Relaxed structures: P-3m1 Ni2In3(01-11) on P63/mmc Ru(10-10)

2 cells of Ni2In3(01-11) on 5 of Ru(10-10), with [1-213] along [2-423]; the film is strained by +2.9% and −1.5% in the plane and −0.3% along its normal. The learned potential PET-MAD placed the film on the substrate, for up to three pairs of terminations. DFT then relaxed up to 6 Å on each side of the interface, with the rest of the substrate held and the rest of the film rigid, and the same atoms of each slab alone.

The interface (24 In, 16 Ni and 50 Ru atoms), relaxed in r2SCAN+rVV10:
90
Lattice="-5.3983 4.2669 0 -2.6992 -8.5338 0 0 0 35.84" pbc="T T F"
Ru -5.397 -5.338 6.72
Ru -2.698 -5.338 6.72
Ru -5.397 -1.071 6.72
Ru -2.698 -1.071 6.72
Ru -5.397 3.196 6.72
Ru -6.746 -3.204 7.382
Ru -4.047 -3.204 7.382
Ru -1.348 -3.204 7.382
Ru -4.047 1.063 7.382
Ru -1.348 1.063 7.382
Ru -4.05 -5.335 8.905
Ru -6.749 -1.068 8.905
Ru -4.05 -1.068 8.905
Ru -1.35 -1.068 8.905
Ru -4.05 3.199 8.905
Ru -2.699 -7.469 9.675
Ru -5.399 -3.202 9.675
Ru -2.699 -3.202 9.675
Ru -5.399 1.065 9.675
Ru -2.699 1.065 9.675
Ru -5.399 -5.334 11.259
Ru -2.7 -5.334 11.259
Ru -5.399 -1.067 11.259
Ru -2.7 -1.067 11.259
Ru -5.399 3.2 11.259
Ru -4.049 -7.459 12.02
Ru -6.746 -3.198 12.029
Ru -4.048 -3.206 12.022
Ru -1.357 -3.211 12.021
Ru -4.047 1.068 12.021
Ru -6.75 -5.325 13.606
Ru -4.05 -5.323 13.634
Ru -6.753 -1.071 13.629
Ru -4.043 -1.086 13.6
Ru -1.361 -1.065 13.577
Ru -5.388 1.062 14.328
Ru -2.715 1.081 14.341
Ru -2.706 -7.464 14.396
Ru -5.398 -3.198 14.386
Ru -2.699 -3.198 14.392
Ru -2.687 -1.052 15.838
Ru -5.437 3.166 15.798
Ru -5.376 -5.335 15.907
Ru -2.711 -5.318 15.913
Ru -5.394 -1.047 15.858
Ru -6.79 -3.323 16.625
Ru -4.024 1.056 16.646
Ru -1.318 -3.204 16.664
Ru -1.379 1.072 16.663
Ru -4.054 -3.09 16.75
In -6.47 -1.395 18.39
In -5.132 2.809 18.427
In -4.173 -5.06 18.614
In -2.778 -0.705 18.606
Ni -3.173 -7.507 18.806
Ni -2.173 -3.288 18.836
Ni -3.03 1.682 19.607
Ni -4.374 -2.492 19.66
In -6.546 -3.878 20.187
In -5.279 0.398 20.171
In -3.779 -7.288 21.268
In -2.436 -2.973 21.35
Ni -4.537 -4.619 21.551
Ni -3.237 -0.342 21.571
In -5.154 -2.026 22.181
In -3.776 2.232 22.165
Ni -7.08 -3.743 22.795
Ni -5.723 0.544 22.795
In -2.545 -5.355 23.126
In -1.183 -1.055 23.132
In -5.088 -4.415 24.299
In -3.738 -0.148 24.299
Ni -5.941 -1.736 24.639
Ni -4.592 2.531 24.639
In -2.464 -7.708 25.244
In -1.114 -3.442 25.244
Ni -3.062 -5.139 25.789
Ni -1.713 -0.872 25.789
In -3.891 -2.478 26.136
In -2.541 1.789 26.136
In -6.504 -1.524 27.338
In -5.155 2.743 27.338
Ni -3.293 -7.392 27.724
Ni -1.944 -3.125 27.724
In -3.753 -4.867 28.475
In -2.404 -0.6 28.475
Ni -4.401 -2.281 28.653
Ni -3.052 1.986 28.653
In -6.493 -3.902 29.118
In -5.143 0.365 29.118

The strained slab of P-3m1 Ni2In3(01-11) alone (24 In and 16 Ni atoms), relaxed in r2SCAN+rVV10:
40
Lattice="-5.3983 4.2669 0 -2.6992 -8.5338 0 0 0 24" pbc="T T F"
In -6.563 -1.573 6.647
In -5.213 2.693 6.647
Ni -3.277 -7.451 7.056
Ni -1.927 -3.184 7.056
In -3.918 -4.873 7.213
In -2.569 -0.606 7.213
Ni -4.361 -2.354 7.971
Ni -3.011 1.913 7.971
In -6.548 -3.951 8.37
In -5.198 0.316 8.37
In -3.761 -7.265 9.565
In -2.411 -2.998 9.565
Ni -4.593 -4.601 9.917
Ni -3.244 -0.334 9.917
In -5.182 -2.035 10.447
In -3.833 2.232 10.447
Ni -7.098 -3.741 11.069
Ni -5.748 0.526 11.069
In -2.559 -5.328 11.421
In -1.21 -1.062 11.421
In -5.116 -4.403 12.589
In -3.766 -0.136 12.589
Ni -5.969 -1.724 12.929
Ni -4.619 2.543 12.929
In -2.491 -7.697 13.534
In -1.142 -3.43 13.534
Ni -3.09 -5.127 14.079
Ni -1.741 -0.86 14.079
In -3.919 -2.466 14.426
In -2.569 1.801 14.426
In -6.532 -1.512 15.629
In -5.182 2.755 15.629
Ni -3.321 -7.38 16.015
Ni -1.972 -3.113 16.015
In -3.781 -4.855 16.765
In -2.431 -0.588 16.765
Ni -4.429 -2.269 16.944
Ni -3.079 1.998 16.944
In -6.52 -3.89 17.408
In -5.171 0.377 17.408
